Relaxed structures from a DFT study of N on O's site in amorphous In-Zn oxide (In:Zn = 1:5)

They can include metastable forms and reference structures, such as a clean host or a free molecule. Learned potentials proposed many of the starting structures, and made any amorphous part.

A periodic cell (In12NO77Zn60, charge +1), relaxed in r2SCAN:
150
Lattice="12.2446 0 0 0 12.2446 0 0 0 12.2446" pbc="T T T"
Zn 3.735 5.941 0.026
O 9.17 11.149 0.089
Zn 7.39 10.264 0.457
O 5.778 11.178 0.477
In 9.591 6.105 0.56
Zn 11.956 1.541 0.725
Zn 7.701 3.181 0.659
O 3.941 7.87 0.78
In 5.87 0.99 0.942
O 5.658 3.121 1.02
O 0.632 6.867 1.016
O 0.891 0.002 1.065
O 10.043 8.062 1.182
O 0.999 3.008 1.264
Zn 3.921 11.075 1.328
Zn 11.808 8.555 1.53
O 1.26 9.557 1.491
In 5.759 6.796 1.61
Zn 2.226 7.829 1.618
Zn 0.352 4.921 1.652
O 7.837 6.312 1.915
O 3.775 0.756 1.996
O 10.536 1.158 1.971
Zn 2.036 1.543 1.999
O 4.073 5.382 2.029
O 10.635 5.037 2.098
In 9.627 11.435 2.142
O 8.002 10.045 2.344
Zn 10.278 3.122 2.446
Zn 8.503 8.155 2.398
O 8.339 3.114 2.497
Zn 4.957 3.728 2.764
O 11.117 10.097 2.885
In 0.8 11.005 2.925
O 6.513 0.585 2.97
O 4.499 10.615 3.11
Zn 6.466 10.803 3.198
Zn 8.07 4.915 3.314
Zn 2.768 5.71 3.52
O 2.583 7.697 3.521
O 5.758 7.732 3.47
O 0.918 5.103 3.584
O 0.898 0.677 3.731
Zn 8.004 1.6 3.732
Zn 4.149 8.847 3.778
Zn 11.189 1.009 3.89
Zn 11.043 5.757 3.926
In 4.594 0.605 3.982
O 9.396 0.143 4.088
O 4.017 2.641 4.132
O 6.269 4.576 4.061
O 11.129 2.892 4.244
O 8.929 7.882 4.285
Zn 10.499 8.98 4.419
Zn 1.142 8.106 4.67
O 9.364 5.053 4.83
Zn 5.539 6.223 4.776
Zn 7.152 8.483 4.819
Zn 0.496 3.805 4.944
O 11.623 7.37 4.855
O 1.034 10.094 4.898
O 7.051 10.353 5.001
O 3.737 5.545 5.319
Zn 1.779 0.775 5.433
O 7.943 2.417 5.506
Zn 8.705 11.272 5.525
Zn 9.763 3.269 5.612
O 3.246 11.807 5.63
Zn 6.672 3.858 5.812
O 4.163 8.845 5.75
Zn 8.833 6.592 5.869
O 1.647 2.624 6.019
In 3.585 3.499 6.019
O 6.881 6.978 6.011
O 10.195 10.072 6.014
N 4.741 12.019 5.983
Zn 2.636 9.994 6.095
Zn 5.564 10.243 6.268
Zn 12.005 10.659 6.378
O 11.915 4.736 6.515
Zn 3.461 7.118 6.488
O 1.584 7.8 6.637
O 5.328 2.51 6.938
O 0.667 0.015 6.952
Zn 7.088 1.415 6.974
In 12.012 6.706 6.955
Zn 0.134 1.85 7.187
O 10.495 2.306 7.15
O 8.148 12.027 7.206
O 6.795 4.78 7.53
O 9.945 7.128 7.461
Zn 9.897 9.079 7.679
Zn 4.781 0.524 7.813
O 6.315 9.267 7.783
Zn 6.376 6.897 7.881
Zn 9.426 0.995 8.124
O 3.357 4.214 8.103
O 11.896 9.653 8.13
O 2.816 10.072 8.123
Zn 11.315 3.941 8.157
O 4.207 7.067 8.308
Zn 5.285 3.852 8.449
Zn 1.89 11.811 8.444
Zn 8.18 3.93 8.531
Zn 4.544 9.064 8.555
Zn 7.453 10.679 8.561
O 3.186 0.984 8.732
O 7.848 2.082 8.72
In 1.386 8.657 8.728
O 0.781 6.611 8.945
O 0.442 2.719 8.957
Zn 2.407 2.776 9.005
Zn 2.833 5.847 9.12
O 9.843 4.572 9.204
O 6.06 11.996 9.198
Zn 9.383 6.538 9.312
O 9.101 9.751 9.316
Zn 10.99 10.72 9.525
O 10.337 0.244 9.617
O 7.405 6.637 9.558
Zn 11.968 1.276 10.067
Zn 6.618 1.534 10.168
O 5.888 3.596 10.241
O 1.127 12.16 10.257
O 5.087 9.243 10.415
Zn 2.984 0.682 10.808
Zn 6.934 5.127 10.829
Zn 6.407 7.869 10.768
O 1.698 8.6 10.809
Zn 5.204 11.23 10.799
O 10.381 7.053 10.92
O 2.729 2.689 10.998
Zn 10.349 3.846 10.987
O 2.387 5.57 11.02
In 0.406 6.717 11.099
O 11.511 9.885 11.211
O 4.886 1.074 11.276
Zn 9.365 0.631 11.402
In 9.625 9.06 11.406
O 10.818 2.037 11.486
Zn 3.517 8.918 11.458
Zn 4.551 3.067 11.576
Zn 1.359 3.801 11.632
O 11.943 4.77 11.652
O 8.6 4.535 11.804
O 5.67 6.215 11.833
In 1.072 10.671 11.828
O 3.201 10.945 11.784
O 7.652 1.465 11.914
O 7.698 8.512 12.019

A periodic cell (In12NO77Zn60, charge +1), relaxed in HSE06:
150
Lattice="12.2446 0 0 0 12.2446 0 0 0 12.2446" pbc="T T T"
Zn 3.734 5.976 0.024
O 9.186 11.16 0.102
Zn 7.409 10.28 0.456
O 5.789 11.186 0.467
In 9.577 6.117 0.566
Zn 11.954 1.542 0.735
Zn 7.699 3.179 0.659
O 3.931 7.877 0.782
In 5.871 0.987 0.934
O 5.656 3.107 1.018
O 0.636 6.876 1
O 0.885 12.241 1.075
O 10.034 8.06 1.179
O 1.005 3.005 1.263
Zn 3.936 11.091 1.325
Zn 11.803 8.561 1.492
O 1.252 9.569 1.495
Zn 0.341 4.929 1.646
In 5.745 6.788 1.624
Zn 2.217 7.847 1.626
O 7.823 6.324 1.91
O 3.779 0.761 2.011
O 10.523 1.159 1.966
Zn 2.024 1.52 2.004
O 4.076 5.389 2.034
O 10.627 5.048 2.087
In 9.63 11.428 2.143
O 8.002 10.055 2.34
Zn 10.273 3.132 2.45
Zn 8.502 8.164 2.401
O 8.34 3.122 2.495
Zn 4.961 3.733 2.761
O 11.11 10.097 2.881
In 0.781 10.992 2.931
O 6.506 0.594 2.959
O 4.5 10.611 3.105
Zn 6.464 10.808 3.194
Zn 8.071 4.922 3.311
Zn 2.768 5.713 3.531
O 2.576 7.696 3.523
O 5.759 7.73 3.467
O 0.914 5.101 3.579
O 0.883 0.653 3.73
Zn 8.009 1.597 3.718
Zn 4.149 8.845 3.777
Zn 11.18 1.016 3.874
Zn 11.048 5.754 3.923
In 4.612 0.622 3.976
O 9.392 0.135 4.074
O 4.034 2.646 4.142
O 6.273 4.584 4.061
O 11.131 2.894 4.238
O 8.92 7.897 4.287
Zn 10.501 8.977 4.428
Zn 1.138 8.105 4.679
O 9.368 5.061 4.828
Zn 5.546 6.226 4.776
Zn 7.145 8.485 4.838
Zn 0.499 3.804 4.944
O 11.62 7.366 4.861
O 1.025 10.088 4.899
O 7.047 10.357 4.994
O 3.743 5.535 5.327
Zn 1.767 0.759 5.429
O 7.949 2.416 5.494
Zn 8.707 11.265 5.522
Zn 9.766 3.269 5.603
O 4.155 8.842 5.747
O 3.227 11.796 5.66
Zn 6.673 3.842 5.8
Zn 8.844 6.605 5.864
O 1.661 2.619 6.002
In 3.588 3.492 6.017
O 6.886 6.973 6.024
O 10.198 10.07 6.019
N 4.681 12.033 5.952
Zn 2.629 9.982 6.106
Zn 5.55 10.272 6.245
Zn 12.006 10.653 6.388
O 11.929 4.739 6.523
Zn 3.452 7.121 6.487
O 1.571 7.789 6.646
O 5.328 2.493 6.932
O 0.654 0.018 6.952
Zn 7.116 1.426 6.977
In 12.015 6.698 6.954
O 10.502 2.314 7.146
Zn 0.142 1.857 7.181
O 8.166 12.035 7.2
O 6.795 4.757 7.525
O 9.965 7.129 7.466
Zn 9.919 9.079 7.691
Zn 4.767 0.527 7.798
O 6.298 9.319 7.765
Zn 6.358 6.827 7.881
Zn 9.44 0.998 8.128
O 3.362 4.195 8.096
O 2.798 10.047 8.133
Zn 11.314 3.938 8.157
O 11.903 9.665 8.15
O 4.22 7.046 8.298
Zn 5.289 3.828 8.443
Zn 1.878 11.797 8.444
Zn 8.185 3.924 8.537
Zn 4.553 9.047 8.545
Zn 7.455 10.693 8.545
O 3.174 0.966 8.732
O 7.859 2.081 8.72
In 1.371 8.652 8.738
O 0.442 2.714 8.949
O 0.782 6.614 8.947
Zn 2.406 2.761 9.003
Zn 2.836 5.832 9.113
O 9.845 4.571 9.208
O 6.059 12.018 9.188
Zn 9.385 6.533 9.32
O 9.113 9.754 9.322
O 10.339 0.246 9.624
O 7.4 6.627 9.557
Zn 10.991 10.72 9.557
Zn 11.967 1.276 10.064
Zn 6.627 1.527 10.169
O 5.898 3.599 10.237
O 1.115 12.146 10.261
O 5.077 9.241 10.409
Zn 2.978 0.678 10.802
Zn 6.925 5.137 10.849
Zn 6.411 7.877 10.77
O 1.688 8.591 10.806
Zn 5.211 11.228 10.79
O 10.384 7.051 10.93
O 2.735 2.683 10.991
Zn 10.359 3.86 11.001
O 2.4 5.566 11.018
In 0.418 6.706 11.097
O 4.885 1.061 11.282
O 11.51 9.886 11.25
Zn 9.377 0.64 11.416
In 9.63 9.055 11.402
O 10.831 2.044 11.487
Zn 3.509 8.932 11.457
Zn 4.563 3.043 11.561
Zn 1.379 3.8 11.645
O 11.962 4.775 11.652
O 8.603 4.547 11.816
In 1.071 10.68 11.838
O 3.19 10.947 11.789
O 7.65 1.463 11.917
O 5.673 6.234 11.852
O 7.711 8.538 11.993

A periodic cell (In12O78Zn60), relaxed in r2SCAN:
150
Lattice="12.2446 0 0 0 12.2446 0 0 0 12.2446" pbc="T T T"
Zn 3.744 5.939 0.052
Zn 7.489 10.524 0.148
O 9.382 11.15 0.107
In 9.569 6.101 0.61
Zn 7.681 3.197 0.738
Zn 11.952 1.566 0.78
O 3.942 7.88 0.836
O 5.79 11.156 0.801
In 5.819 1.003 1.016
O 5.617 3.123 1.002
O 0.65 6.898 1.022
O 0.891 0.023 1.057
O 10.069 8.043 1.222
O 1.017 3.038 1.257
Zn 3.865 11.088 1.445
Zn 11.834 8.602 1.499
O 1.305 9.592 1.509
In 5.742 6.826 1.643
Zn 0.351 4.944 1.658
Zn 2.23 7.854 1.674
O 3.758 0.778 2.022
O 10.49 1.199 1.987
Zn 2.063 1.616 2.023
O 4.059 5.407 2.044
O 7.814 6.338 1.95
O 10.636 5.043 2.128
O 8.008 10.105 2.234
In 9.636 11.435 2.17
Zn 8.452 8.24 2.336
Zn 10.225 3.143 2.485
O 8.293 3.137 2.583
Zn 4.892 3.728 2.759
O 11.152 10.098 2.89
In 0.811 11.049 2.923
O 6.426 0.653 3.071
Zn 6.447 10.835 3.066
O 4.439 10.683 3.259
Zn 8.008 4.941 3.375
Zn 2.751 5.781 3.518
O 5.732 7.714 3.525
O 0.931 5.115 3.58
O 2.591 7.767 3.576
O 0.785 0.744 3.662
Zn 7.96 1.591 3.797
Zn 11.106 1.032 3.916
Zn 10.943 5.841 3.924
Zn 4.177 8.881 3.858
O 9.368 0.128 4.124
In 4.545 0.63 4.103
O 3.877 2.698 4.085
O 6.221 4.535 4.104
O 8.941 7.825 4.235
O 11.039 2.907 4.295
Zn 10.505 8.93 4.366
Zn 1.168 8.22 4.748
Zn 5.57 6.191 4.837
Zn 7.167 8.445 4.792
Zn 0.364 3.886 4.939
O 9.323 5.067 4.864
O 11.669 7.374 4.865
O 1.145 10.2 4.915
O 7.125 10.31 4.875
O 3.707 5.695 5.321
Zn 1.585 0.883 5.367
Zn 8.755 11.171 5.545
O 3.217 0.007 5.624
O 7.922 2.35 5.598
Zn 9.682 3.284 5.677
Zn 6.531 3.677 5.842
O 4.241 9.067 5.827
In 3.377 3.687 5.935
Zn 8.813 6.592 5.926
O 1.508 2.721 6.022
O 10.294 10.001 5.97
Zn 2.828 10.377 6.021
O 5.712 0.097 6.11
O 6.872 7.006 6.081
Zn 5.817 10.392 6.307
Zn 12.056 10.686 6.371
Zn 3.506 7.303 6.475
O 11.818 4.731 6.577
O 1.594 7.793 6.659
O 5.021 2.708 6.796
Zn 7.189 1.036 6.893
O 0.605 0.087 6.979
In 12.041 6.692 6.974
Zn 4.306 0.858 7.16
Zn 0.081 1.922 7.23
O 10.424 2.313 7.222
O 8.415 11.763 7.353
O 6.756 4.692 7.543
O 9.968 7.094 7.482
Zn 10.03 9.055 7.652
Zn 6.314 6.682 7.923
O 6.356 9.477 7.879
O 3.233 4.302 8.117
O 11.98 9.716 8.136
O 2.851 10.166 8.081
Zn 9.471 0.923 8.194
Zn 11.189 3.949 8.217
O 4.242 7.108 8.291
Zn 5.155 3.834 8.433
Zn 1.856 11.852 8.436
Zn 4.596 9.124 8.532
Zn 8.002 3.721 8.645
O 3.188 1.037 8.656
O 7.697 1.84 8.686
In 1.461 8.698 8.687
Zn 7.678 10.536 8.819
O 0.398 2.763 9.008
Zn 2.363 2.822 9.009
O 0.786 6.654 8.961
Zn 2.811 5.916 9.127
O 9.677 4.494 9.255
Zn 9.35 6.512 9.323
O 9.325 9.536 9.372
O 7.383 6.646 9.578
Zn 11.047 10.668 9.602
O 10.412 0.207 9.694
Zn 12 1.288 10.122
O 5.931 3.656 10.17
Zn 6.819 1.185 10.294
O 1.2 12.191 10.279
O 5.039 9.184 10.431
O 7.054 11.448 10.391
Zn 3.068 0.675 10.748
Zn 6.439 7.9 10.801
O 1.739 8.6 10.771
Zn 6.938 5.151 10.867
O 2.794 2.676 10.984
Zn 10.351 3.876 11.033
O 2.401 5.588 11.038
O 10.368 6.977 10.955
Zn 5.249 11.075 11.043
In 0.411 6.739 11.105
O 4.983 0.969 11.197
O 11.609 9.775 11.273
Zn 9.413 0.637 11.469
O 10.834 2.067 11.518
Zn 4.654 3.016 11.473
Zn 3.502 8.867 11.493
In 9.682 9.003 11.46
Zn 1.417 3.807 11.636
O 11.982 4.771 11.658
In 1.121 10.697 11.842
O 8.582 4.533 11.87
O 5.677 6.24 11.87
O 3.255 10.926 11.851
O 7.709 8.603 12.037
O 7.704 1.463 12.095

A periodic cell (In12NO77Zn60, net moment 1 μB), relaxed in r2SCAN:
150
Lattice="12.2446 0 0 0 12.2446 0 0 0 12.2446" pbc="T T T"
Zn 3.719 5.959 0.034
O 9.177 11.136 0.116
O 5.813 11.178 0.418
Zn 7.39 10.219 0.465
In 9.574 6.153 0.559
Zn 7.715 3.205 0.653
O 3.909 7.879 0.776
In 5.901 1.003 0.919
Zn 11.9 1.603 0.869
O 5.702 3.172 0.982
O 0.631 6.903 1.03
O 0.792 0.048 1.188
O 10.042 8.09 1.196
O 1.031 3.017 1.268
Zn 3.958 11.078 1.284
Zn 0.338 4.939 1.635
In 5.731 6.811 1.625
Zn 11.809 8.592 1.611
O 1.246 9.632 1.584
O 3.904 0.819 1.672
Zn 2.207 7.905 1.658
Zn 2.145 1.526 1.879
O 7.822 6.353 1.923
O 10.436 1.168 2.048
O 4.067 5.383 2.026
O 10.614 5.062 2.09
In 9.614 11.401 2.174
Zn 10.221 3.152 2.449
Zn 8.509 8.174 2.43
O 7.934 10.035 2.365
O 8.283 3.154 2.514
Zn 4.988 3.728 2.735
O 11.095 10.05 2.908
O 6.31 0.639 3.028
O 4.481 10.607 3.075
In 0.763 11.125 3.103
Zn 6.449 10.902 3.219
Zn 8.078 4.967 3.322
Zn 2.75 5.696 3.523
O 2.579 7.665 3.545
O 5.718 7.736 3.489
O 2.183 0.427 3.61
O 0.889 5.09 3.584
Zn 7.78 1.678 3.743
Zn 4.102 8.867 3.79
In 4.284 0.545 3.9
Zn 11.077 5.776 3.921
O 8.98 0.094 4.005
Zn 10.676 1.07 4.1
O 4.101 2.675 4.117
O 6.28 4.611 4.054
O 11.076 2.939 4.222
O 8.868 7.957 4.335
Zn 10.5 8.984 4.463
O 11.985 12.17 4.698
O 9.364 5.122 4.836
Zn 5.501 6.224 4.785
Zn 1.206 8.155 4.779
Zn 7.068 8.506 4.834
Zn 0.47 3.779 4.937
O 11.645 7.393 4.861
O 1.285 10.074 5.003
O 6.906 10.39 5.051
Zn 1.438 0.754 5.304
O 3.721 5.52 5.331
O 7.979 2.469 5.534
Zn 8.648 11.223 5.544
Zn 9.804 3.37 5.675
Zn 6.671 3.867 5.781
O 4.151 8.861 5.762
Zn 8.811 6.65 5.882
O 1.608 2.592 5.984
In 3.561 3.44 5.983
O 6.845 6.979 6.039
O 10.163 10.086 6.029
N 4.282 11.838 5.96
Zn 2.865 10.394 6.085
Zn 12.013 10.822 6.237
Zn 5.514 10.245 6.349
O 11.817 4.691 6.499
Zn 3.46 7.135 6.477
O 1.577 7.659 6.685
O 5.302 2.35 6.945
Zn 7.128 1.421 6.984
In 11.987 6.654 6.957
O 10.552 2.261 7.145
O 0.896 12.239 7.1
O 8.184 12.038 7.221
Zn 0.189 1.766 7.279
O 6.737 4.707 7.525
O 9.942 7.138 7.476
Zn 4.757 0.428 7.729
Zn 9.966 9.101 7.685
O 6.305 9.31 7.812
Zn 6.311 6.752 7.89
Zn 9.465 0.991 8.146
O 3.344 4.151 8.077
O 11.918 9.711 8.083
O 2.86 10.037 8.149
Zn 11.326 3.895 8.184
O 4.232 7.009 8.3
Zn 5.251 3.73 8.434
Zn 8.157 3.945 8.567
Zn 4.544 9.004 8.582
Zn 7.5 10.678 8.569
Zn 1.964 11.741 8.62
O 7.883 2.083 8.732
In 1.368 8.645 8.668
O 3.259 0.946 8.796
O 0.464 2.724 9.009
Zn 2.439 2.712 9.031
O 0.754 6.572 8.958
Zn 2.805 5.807 9.09
O 6.07 11.978 9.127
O 9.843 4.564 9.209
Zn 9.389 6.544 9.32
O 9.139 9.773 9.32
O 7.401 6.603 9.541
Zn 11.054 10.749 9.506
O 10.374 0.266 9.658
Zn 6.645 1.521 10.146
Zn 11.992 1.301 10.163
O 5.906 3.608 10.217
O 5.084 9.227 10.433
O 1.152 12.209 10.372
Zn 6.922 5.13 10.849
Zn 6.417 7.861 10.758
O 1.687 8.575 10.765
Zn 5.255 11.221 10.752
Zn 3.051 0.673 10.886
O 10.389 7.07 10.921
O 2.764 2.68 11.023
Zn 10.362 3.867 11.013
O 2.4 5.553 11.008
In 0.425 6.738 11.108
O 4.973 1.083 11.204
O 11.541 9.927 11.208
Zn 9.394 0.628 11.448
Zn 3.478 8.922 11.439
In 9.663 9.092 11.405
O 10.82 2.062 11.554
Zn 4.587 3.066 11.574
Zn 1.384 3.801 11.641
O 11.965 4.783 11.672
O 8.609 4.566 11.806
O 5.668 6.236 11.843
O 3.178 10.94 11.772
O 7.686 1.481 11.915
O 7.738 8.498 11.975
In 1.045 10.731 11.95

A periodic cell (In12NO77Zn60, net moment 1 μB), relaxed in HSE06:
150
Lattice="12.2446 0 0 0 12.2446 0 0 0 12.2446" pbc="T T T"
Zn 3.71 5.99 0.032
O 9.196 11.146 0.134
O 5.82 11.19 0.424
Zn 7.411 10.25 0.474
Zn 7.709 3.204 0.649
In 9.572 6.154 0.557
O 3.893 7.88 0.789
In 5.895 1.006 0.913
Zn 11.893 1.61 0.874
O 5.698 3.161 0.979
O 0.625 6.913 1.014
O 0.782 0.052 1.197
O 10.04 8.084 1.175
O 1.028 3.02 1.268
Zn 3.97 11.092 1.287
Zn 0.324 4.95 1.632
In 5.716 6.79 1.634
Zn 11.804 8.611 1.572
O 1.244 9.648 1.583
O 3.906 0.83 1.667
Zn 2.187 7.913 1.669
Zn 2.136 1.516 1.876
O 7.809 6.362 1.906
O 10.425 1.172 2.044
O 4.067 5.381 2.032
O 10.603 5.071 2.085
In 9.618 11.401 2.181
Zn 8.512 8.184 2.395
O 7.936 10.048 2.374
O 8.278 3.161 2.511
Zn 10.21 3.161 2.466
Zn 4.99 3.727 2.74
O 11.095 10.055 2.895
O 6.299 0.647 3.024
O 4.482 10.614 3.082
In 0.763 11.119 3.103
Zn 6.451 10.916 3.238
Zn 8.075 4.978 3.312
Zn 2.75 5.699 3.536
O 2.572 7.665 3.548
O 5.713 7.73 3.474
O 2.19 0.411 3.599
O 0.884 5.092 3.579
Zn 7.78 1.677 3.733
Zn 4.102 8.863 3.78
In 4.279 0.551 3.878
Zn 11.069 5.783 3.92
O 8.978 0.09 4
Zn 10.678 1.063 4.083
O 4.109 2.666 4.128
O 6.282 4.621 4.055
O 11.076 2.932 4.223
O 8.892 7.945 4.298
Zn 10.509 8.984 4.458
O 11.992 12.169 4.673
O 9.361 5.122 4.834
Zn 5.505 6.23 4.791
Zn 1.205 8.155 4.79
Zn 7.095 8.492 4.766
Zn 0.467 3.786 4.937
O 11.646 7.39 4.872
O 1.288 10.075 4.996
O 6.903 10.369 5.064
Zn 1.43 0.766 5.279
O 3.728 5.508 5.339
O 7.98 2.469 5.527
Zn 8.647 11.217 5.545
Zn 9.807 3.364 5.668
Zn 6.702 3.887 5.78
O 4.144 8.838 5.756
Zn 8.826 6.663 5.87
O 1.621 2.598 5.965
In 3.573 3.429 5.988
O 6.861 6.997 6.022
O 10.177 10.087 6.024
N 4.27 11.85 5.951
Zn 2.872 10.363 6.091
Zn 12.023 10.832 6.227
Zn 5.544 10.113 6.364
O 11.818 4.691 6.504
Zn 3.445 7.118 6.492
O 1.562 7.652 6.695
Zn 7.137 1.429 6.978
O 5.299 2.345 6.955
In 11.988 6.643 6.955
O 0.906 0.003 7.077
O 10.555 2.255 7.143
O 8.176 12.03 7.22
Zn 0.2 1.776 7.266
O 6.748 4.73 7.517
O 9.959 7.144 7.474
Zn 10.006 9.106 7.69
Zn 4.765 0.426 7.754
Zn 6.344 6.844 7.887
O 6.304 9.235 7.882
Zn 9.46 0.985 8.146
O 3.345 4.14 8.072
O 11.933 9.732 8.104
O 2.844 10.023 8.149
Zn 11.316 3.884 8.183
O 4.21 7.009 8.31
Zn 5.263 3.759 8.417
Zn 8.144 3.94 8.571
Zn 4.51 8.991 8.627
Zn 7.504 10.657 8.569
Zn 1.946 11.736 8.612
O 7.882 2.079 8.726
In 1.355 8.635 8.669
O 3.247 0.926 8.801
O 0.465 2.717 8.998
Zn 2.444 2.701 9.033
O 0.74 6.571 8.954
Zn 2.796 5.798 9.092
O 6.08 11.957 9.131
O 9.836 4.559 9.208
Zn 9.392 6.539 9.321
O 9.16 9.766 9.324
Zn 11.061 10.749 9.542
O 7.403 6.614 9.551
O 10.366 0.265 9.661
Zn 6.654 1.512 10.147
Zn 11.983 1.303 10.15
O 5.917 3.618 10.205
O 1.129 12.194 10.367
O 5.063 9.229 10.464
O 1.681 8.546 10.746
Zn 6.418 7.876 10.776
Zn 5.261 11.216 10.762
Zn 3.045 0.67 10.877
Zn 6.91 5.151 10.858
O 10.389 7.067 10.925
O 2.767 2.673 11.022
Zn 10.364 3.878 11.019
O 2.4 5.543 11.012
In 0.428 6.729 11.103
O 4.978 1.071 11.199
O 11.542 9.923 11.249
In 9.666 9.085 11.399
Zn 9.401 0.635 11.462
Zn 3.45 8.935 11.46
O 10.828 2.068 11.552
Zn 4.601 3.046 11.55
Zn 1.395 3.802 11.654
O 11.97 4.79 11.673
O 8.607 4.577 11.814
O 3.155 10.947 11.785
O 7.682 1.477 11.919
O 5.662 6.253 11.857
O 7.746 8.537 11.963
In 1.034 10.758 11.965

A periodic cell (In12NO77Zn60, charge -1), relaxed in r2SCAN:
150
Lattice="12.2446 0 0 0 12.2446 0 0 0 12.2446" pbc="T T T"
Zn 3.722 5.963 0.028
O 9.182 11.143 0.107
O 5.815 11.178 0.369
Zn 7.39 10.222 0.45
In 9.57 6.155 0.57
Zn 7.716 3.2 0.654
O 3.909 7.884 0.752
In 5.899 0.996 0.917
Zn 11.915 1.599 0.859
O 5.708 3.174 0.985
O 0.63 6.905 1.035
O 0.797 0.045 1.19
O 10.033 8.092 1.205
O 1.034 3.018 1.284
Zn 3.969 11.07 1.265
Zn 0.338 4.943 1.645
In 5.73 6.816 1.624
Zn 11.802 8.594 1.62
O 1.237 9.631 1.587
O 3.91 0.805 1.677
Zn 2.215 7.919 1.65
Zn 2.156 1.526 1.908
O 7.822 6.345 1.928
O 10.453 1.168 2.041
O 4.067 5.382 2.018
O 10.614 5.058 2.094
In 9.614 11.402 2.169
O 7.944 10.033 2.335
Zn 10.223 3.144 2.445
O 8.286 3.147 2.516
Zn 8.495 8.172 2.457
Zn 4.982 3.718 2.735
O 11.094 10.054 2.917
O 6.327 0.622 3.01
O 4.496 10.567 3.031
In 0.768 11.127 3.118
Zn 6.453 10.878 3.218
Zn 8.069 4.956 3.331
Zn 2.75 5.691 3.519
O 2.58 7.657 3.531
O 5.731 7.718 3.493
O 2.184 0.42 3.608
O 0.889 5.077 3.591
Zn 7.782 1.661 3.745
Zn 4.116 8.858 3.813
In 4.295 0.51 3.933
Zn 11.08 5.76 3.936
O 9.011 0.102 4
Zn 10.719 1.059 4.093
O 4.081 2.666 4.094
O 6.278 4.59 4.062
O 11.069 2.938 4.221
O 8.866 7.939 4.35
Zn 10.496 8.97 4.466
O 12.017 12.174 4.728
O 9.366 5.104 4.838
Zn 5.498 6.21 4.779
Zn 1.223 8.148 4.785
Zn 0.472 3.754 4.937
O 11.654 7.386 4.859
Zn 7.054 8.495 4.918
O 1.289 10.062 5.011
O 6.975 10.366 5.012
O 3.715 5.505 5.324
Zn 1.537 0.677 5.367
O 7.958 2.445 5.541
Zn 8.668 11.214 5.53
Zn 9.773 3.338 5.661
Zn 6.63 3.83 5.798
O 4.154 8.831 5.766
Zn 8.812 6.629 5.886
N 4.233 11.884 5.941
O 1.605 2.566 5.983
In 3.548 3.428 5.969
O 6.847 6.934 6.046
O 10.179 10.076 6.033
Zn 2.899 10.406 6.072
Zn 12.023 10.813 6.249
Zn 5.514 10.41 6.282
O 11.839 4.695 6.498
Zn 3.471 7.131 6.467
O 1.579 7.645 6.692
O 5.306 2.418 6.923
Zn 7.091 1.39 7.001
In 11.989 6.657 6.96
O 10.544 2.269 7.141
O 0.868 12.233 7.148
O 8.198 12.039 7.207
Zn 0.183 1.769 7.263
O 6.747 4.706 7.538
O 9.941 7.131 7.478
Zn 4.637 0.484 7.652
Zn 9.955 9.1 7.689
O 6.318 9.359 7.717
Zn 6.298 6.721 7.892
Zn 9.463 0.989 8.135
O 3.327 4.161 8.078
O 11.911 9.687 8.095
Zn 11.317 3.9 8.171
O 2.86 10.037 8.158
O 4.243 7.003 8.299
Zn 5.235 3.757 8.44
Zn 4.583 9.03 8.491
Zn 7.478 10.69 8.541
Zn 8.157 3.933 8.571
Zn 1.985 11.747 8.633
O 7.881 2.076 8.729
In 1.38 8.646 8.667
O 3.235 0.983 8.851
O 0.446 2.732 9.007
O 0.75 6.575 8.966
Zn 2.418 2.739 9.053
Zn 2.799 5.818 9.085
O 6.056 12.009 9.101
O 9.842 4.563 9.212
Zn 9.387 6.543 9.323
O 9.13 9.776 9.321
O 7.402 6.609 9.542
Zn 11.056 10.745 9.508
O 10.371 0.264 9.651
Zn 6.629 1.508 10.133
Zn 11.991 1.298 10.152
O 5.902 3.621 10.217
O 5.083 9.228 10.378
O 1.137 12.204 10.383
Zn 6.408 7.872 10.742
Zn 5.257 11.227 10.708
O 1.685 8.576 10.77
Zn 3.047 0.684 10.902
Zn 6.927 5.136 10.85
O 10.384 7.067 10.927
O 2.76 2.698 11.048
Zn 10.367 3.869 11.014
O 2.397 5.563 11.008
In 0.425 6.746 11.114
O 4.97 1.101 11.214
O 11.538 9.919 11.213
Zn 9.392 0.632 11.437
Zn 3.49 8.928 11.404
In 9.657 9.092 11.403
O 10.824 2.063 11.551
Zn 4.59 3.073 11.579
Zn 1.383 3.813 11.662
O 11.963 4.788 11.679
O 8.611 4.567 11.81
O 5.672 6.241 11.842
O 3.177 10.938 11.758
O 7.688 1.485 11.905
O 7.732 8.495 11.964
In 1.045 10.729 11.954
